Relaxed structures from a DFT study of interstitial B at the coincidence interface of C54 TiSi2(001) with Ta-terminated WC-type TaN(0001)

They can include metastable forms and reference structures, such as a clean host or a free molecule. Learned potentials proposed many of the starting structures, and made any amorphous part.

A slab (BN57Si84Ta76Ti42), relaxed in r2SCAN with the first 59 atoms held:
260
Lattice="11.873 4.1324 0 2.3153 12.3972 0 0 0 34.83" pbc="T T F"
N 11.844 4.145 13.745
N 8.96 4.377 13.738
N 6.085 4.59 13.733
N 10.556 6.762 13.746
N 7.686 6.989 13.722
N 4.837 7.207 13.717
N 1.982 7.398 13.747
N 12.201 9.172 13.735
N 6.466 9.595 13.705
N 3.54 9.807 13.711
N 9.671 14.342 13.713
N 4.454 2.196 13.775
N 1.575 2.393 13.783
N 3.201 4.788 13.755
N 9.325 9.377 13.777
N 10.945 11.767 13.788
N 8.063 11.978 13.762
N 5.159 12.203 13.761
N 12.563 14.166 13.763
Ta 7.452 3.585 15.12
Ta 4.952 8.907 15.101
Ta 4.6 3.892 15.247
Ta 1.677 4.059 15.21
Ta 11.893 5.793 15.221
Ta 8.993 6.063 15.205
Ta 6.201 6.26 15.228
Ta 3.402 6.442 15.21
Ta 10.73 8.451 15.205
Ta 7.803 8.623 15.22
Ta 2.095 9.028 15.248
Ta 12.369 10.837 15.216
Ta 6.556 11.261 15.179
Ta 3.634 11.432 15.209
Ta 11.091 13.462 15.218
Ta 8.157 13.649 15.183
Ta 2.965 1.464 15.34
Ta 9.436 11.041 15.331
Ta 12.641 15.888 15.252
Si 10.111 5.504 17.448
Si 2.297 7.098 17.423
Si 11.968 9.564 17.449
Si 7.32 9.838 17.435
Si 5.025 10.939 17.399
Si 9.688 13.972 17.405
Si 5.088 2.686 17.46
Si 5.08 5.472 17.479
Si 7.348 7.04 17.46
Si 12.4 7.008 17.458
Ti 7.539 4.386 17.619
Ti 4.884 8.118 17.614
Si 2.646 9.87 17.597
Si 12.076 15.005 17.581
Ti 2.792 4.176 17.679
Ti 9.619 8.371 17.657
Ti 11.904 12.332 17.666
Ti 2.766 12.532 17.655
Ti 7.364 12.45 17.655
Si 2.771 1.491 17.88
Si 9.625 11.016 17.877
Ta 2.973 1.469 6.51
Ta 7.47 3.642 6.503
Ta 4.588 3.86 6.507
Ta 1.707 4.078 6.51
Ta 11.966 5.819 6.509
Ta 9.086 6.036 6.504
Ta 6.204 6.253 6.501
Ta 3.323 6.47 6.504
Ta 10.701 8.429 6.508
Ta 7.821 8.647 6.503
Ta 4.939 8.864 6.5
Ta 2.058 9.081 6.504
Ta 12.316 10.82 6.508
Ta 9.436 11.039 6.509
Ta 6.555 11.258 6.506
Ta 3.674 11.475 6.506
Ta 11.05 13.43 6.507
Ta 8.169 13.648 6.508
Ta 12.666 15.823 6.506
N 4.471 2.192 7.983
N 1.591 2.411 7.985
N 11.849 4.152 7.981
N 8.969 4.368 7.977
N 6.086 4.585 7.976
N 3.206 4.802 7.981
N 10.585 6.762 7.981
N 7.704 6.979 7.975
N 4.822 7.195 7.974
N 1.941 7.413 7.979
N 12.2 9.153 7.983
N 9.32 9.373 7.981
N 6.439 9.59 7.975
N 3.556 9.807 7.976
N 10.934 11.763 7.983
N 8.055 11.981 7.982
N 5.172 12.2 7.981
N 12.549 14.155 7.98
N 9.668 14.371 7.98
Ta 2.971 1.469 9.411
Ta 7.468 3.642 9.397
Ta 4.586 3.859 9.404
Ta 1.706 4.077 9.408
Ta 11.964 5.819 9.407
Ta 9.084 6.036 9.399
Ta 6.204 6.253 9.395
Ta 3.322 6.469 9.399
Ta 10.7 8.429 9.405
Ta 7.821 8.647 9.398
Ta 4.939 8.864 9.392
Ta 2.058 9.08 9.4
Ta 12.316 10.82 9.406
Ta 9.436 11.039 9.409
Ta 6.554 11.258 9.401
Ta 3.672 11.475 9.402
Ta 11.05 13.429 9.404
Ta 8.168 13.647 9.404
Ta 12.665 15.823 9.402
N 4.823 7.195 10.845
N 6.442 9.592 10.847
N 3.555 9.808 10.849
N 4.466 2.191 10.867
N 1.59 2.409 10.869
N 11.846 4.152 10.86
N 8.968 4.368 10.852
N 6.084 4.584 10.852
N 3.205 4.799 10.859
N 10.582 6.762 10.859
N 7.703 6.98 10.851
N 1.944 7.412 10.858
N 12.2 9.154 10.862
N 9.322 9.376 10.861
N 10.935 11.761 10.865
N 8.057 11.98 10.861
N 5.171 12.204 10.863
N 12.551 14.155 10.86
N 9.668 14.368 10.854
Ta 2.965 1.468 12.335
Ta 7.467 3.639 12.291
Ta 4.583 3.855 12.313
Ta 1.704 4.075 12.317
Ta 11.957 5.819 12.316
Ta 9.082 6.037 12.303
Ta 6.201 6.252 12.294
Ta 3.327 6.464 12.304
Ta 10.699 8.433 12.312
Ta 7.825 8.654 12.299
Ta 4.942 8.866 12.281
Ta 2.059 9.081 12.308
Ta 12.321 10.821 12.314
Ta 9.443 11.039 12.332
Ta 6.557 11.261 12.303
Ta 3.67 11.477 12.304
Ta 11.054 13.424 12.311
Ta 8.168 13.643 12.307
Ta 12.662 15.821 12.311
Ti 3.792 6.251 19.624
Ti 8.613 6.257 19.612
Si 8.685 3.514 19.702
Si 10.969 4.839 19.723
Si 1.404 4.873 19.699
Si 6.182 4.853 19.689
Si 11.001 7.622 19.681
Si 6.231 7.656 19.696
Si 3.724 8.99 19.706
Ti 6.154 10.377 19.697
Si 13.291 11.798 19.725
Ti 8.563 14.524 19.711
Ti 1.462 2.146 19.808
Si 3.916 3.483 19.785
Si 8.483 9.024 19.769
Ti 10.941 10.352 19.798
Si 3.853 11.777 19.793
Si 8.528 11.792 19.827
Si 6.192 13.109 19.833
Si 10.861 13.121 19.799
Ti 13.296 14.518 19.775
Si 8.543 4.881 21.825
Ti 6.192 6.251 21.849
Si 3.847 7.628 21.838
Si 8.613 7.625 21.834
Si 6.124 8.969 21.843
Si 1.446 0.719 21.903
Ti 3.842 2.13 21.921
Si 1.506 3.545 21.913
Si 6.261 3.533 21.861
Si 3.778 4.88 21.855
Ti 10.969 6.249 21.871
Ti 1.434 6.25 21.869
Si 10.899 8.952 21.898
Ti 3.789 10.361 21.882
Ti 8.548 10.368 21.906
Si 6.191 11.744 21.9
Si 10.944 11.775 21.888
Si 13.269 13.119 21.88
Si 8.511 13.153 21.898
Ti 10.913 14.547 21.874
Si 13.317 15.911 21.878
Si 0.311 1.439 24.022
Si 7.365 2.809 24.009
Ti 5.013 4.189 23.994
Ti 9.773 4.198 23.98
Si 2.663 5.572 24.035
Si 7.426 5.573 23.985
Si 4.961 6.93 23.993
Si 9.72 6.93 23.997
Ti 2.62 8.3 24
Ti 7.371 8.307 23.972
Ti 12.13 8.314 24.028
Si 5.006 9.683 24.007
Si 9.787 9.692 24.026
Si 2.591 11.083 24.011
Si 7.337 11.053 23.992
Si 12.082 11.053 23.982
Ti 9.73 12.449 24.001
Ti 4.979 12.459 24.022
Si 7.387 13.843 24.002
Si 12.126 13.843 23.967
Si 2.601 2.799 24.06
Si 5.059 2.781 26.117
Si 5.001 5.585 26.124
Si 9.822 5.555 26.116
Si 7.32 6.943 26.109
Si 2.526 9.71 26.061
Si 7.358 9.702 26.103
Si 12.081 9.734 26.124
Si 5.065 11.047 26.069
Si 9.665 11.083 26.146
Ti 7.358 12.443 26.117
Ti 12.104 12.458 26.099
Si 9.794 13.819 26.138
Si 12.105 15.191 26.096
Si 2.738 1.42 26.222
Ti 2.635 4.189 26.236
Ti 7.411 4.199 26.196
Si 2.538 6.95 26.197
Si 12.154 6.913 26.15
Ti 4.951 8.31 26.184
Ti 9.736 8.302 26.208
Ti 2.638 12.449 26.196
B 3.791 10.383 27.568
Si 8.772 3.404 28.235
Ti 8.569 6.247 28.185
Si 8.371 9.097 28.238
Ti 1.544 2.185 28.283
Si 4.048 3.292 28.266
Si 6.004 4.932 28.256
Si 10.817 4.882 28.296
Si 1.223 5.086 28.268
Ti 3.727 6.182 28.261
Si 6.322 7.614 28.289
Si 11.139 7.572 28.273
Ti 6.125 10.374 28.261
Ti 10.811 10.361 28.264
Si 8.539 11.85 28.295
Si 10.928 13.057 28.278
Ti 8.651 14.548 28.254
Ti 13.335 14.523 28.255
Si 13.156 11.854 28.38
Si 6.319 13.049 28.401
Si 4.199 8.654 28.761
Si 3.38 12.107 28.773
